Relaxed structures from a DFT study of Sc vacancy in ScSi (Cmcm)

They can include metastable forms and reference structures, such as a clean host or a free molecule. Learned potentials proposed many of the starting structures, and made any amorphous part.

A periodic cell (Sc47Si48), relaxed in r2SCAN:
95
Lattice="-7.9832 9.8915 0 7.9832 9.8915 0 7.9832 0 -10.9901" pbc="T T T"
Sc 7.982 1.373 -10.079
Si 3.995 4.146 -10.073
Si 7.982 4.146 -10.073
Sc 5.988 6.316 -10.066
Sc 9.973 6.325 -10.085
Si 2.001 9.099 -10.08
Si 5.988 9.093 -10.077
Si 9.975 9.1 -10.08
Si 13.971 9.087 -10.077
Sc 4.001 11.275 -10.08
Sc 7.975 11.275 -10.079
Sc 11.977 11.264 -10.079
Si 4.038 14.06 -10.104
Si 7.94 14.061 -10.104
Sc 5.988 16.177 -10.09
Sc 9.987 16.217 -10.085
Sc 0.004 8.51 -8.25
Sc 11.973 8.51 -8.251
Si 5.988 10.696 -8.253
Sc 2.003 13.466 -8.258
Sc 9.973 13.466 -8.258
Si 3.982 15.627 -8.252
Si 7.994 15.628 -8.251
Si 5.988 0.792 -8.247
Sc 5.989 3.568 -8.242
Si 3.99 5.744 -8.243
Si 7.986 5.744 -8.243
Sc 3.994 8.519 -8.244
Sc 7.983 8.519 -8.244
Si 2.003 10.691 -8.249
Si 9.974 10.691 -8.249
Sc 5.989 13.468 -8.228
Sc 3.991 1.374 -6.419
Si 3.988 4.147 -6.413
Si 7.99 4.146 -6.413
Sc 1.996 6.324 -6.413
Sc 5.988 6.324 -6.421
Si -1.995 9.087 -6.419
Si 1.997 9.097 -6.413
Si 5.988 9.087 -6.407
Si 9.98 9.097 -6.413
Sc 0.002 11.265 -6.418
Sc 3.992 11.265 -6.407
Sc 7.985 11.265 -6.408
Si 3.988 14.038 -6.413
Si 7.989 14.038 -6.413
Sc 1.997 16.216 -6.413
Sc 5.988 16.215 -6.405
Sc 2.003 3.574 -4.568
Sc 5.989 3.576 -4.599
Si 0.003 5.744 -4.582
Si 3.982 5.736 -4.575
Sc -0.001 8.519 -4.582
Sc 3.99 8.511 -4.575
Sc 7.987 8.511 -4.576
Si -1.995 10.696 -4.573
Si 1.991 10.691 -4.577
Si 5.988 10.683 -4.579
Si 9.985 10.691 -4.577
Sc 1.991 13.465 -4.568
Sc 5.988 13.459 -4.583
Si 0.012 15.628 -4.576
Si 3.99 15.635 -4.582
Sc 3.994 18.411 -4.582
Si -0.002 4.146 -2.753
Sc -1.995 6.316 -2.759
Si 3.995 14.037 -2.753
Si 4.038 4.169 -2.723
Sc 1.989 6.325 -2.741
Sc 5.988 6.285 -2.737
Si -1.995 9.093 -2.748
Si 1.991 9.1 -2.745
Si 5.988 9.087 -2.748
Sc -3.982 11.275 -2.746
Sc -0.008 11.275 -2.747
Sc 3.994 11.264 -2.746
Sc 7.982 11.264 -2.746
Si -0.043 14.062 -2.723
Sc 2.005 16.217 -2.741
Si 2.001 18.991 -2.745
Sc -1.995 3.566 -0.918
Sc 1.974 3.58 -0.918
Si -0.01 5.741 -0.918
Si 3.989 5.739 -0.918
Sc -3.986 8.512 -0.917
Sc -0.004 8.512 -0.917
Sc 3.99 8.507 -0.918
Si -5.98 10.699 -0.918
Si -1.995 10.667 -0.918
Si 1.989 10.699 -0.918
Si 5.988 10.682 -0.918
Sc 2.019 13.471 -0.918
Si 0.004 15.631 -0.918
Si 4.004 15.633 -0.918
Sc 0.003 18.398 -0.918
